Relaxed crystal structures

ScNbSi (P4/nmm), relaxed in revTPSS:
{"group": "P4/nmm", "origin": 2, "cell": {"a": 3.871, "c": 7.328}, "sites": [["Sc", "2c", 0.25, 0.25, 0.3539], ["Nb", "2a", 0.75, 0.25, 0], ["Si", "2c", 0.25, 0.25, 0.7407]]}
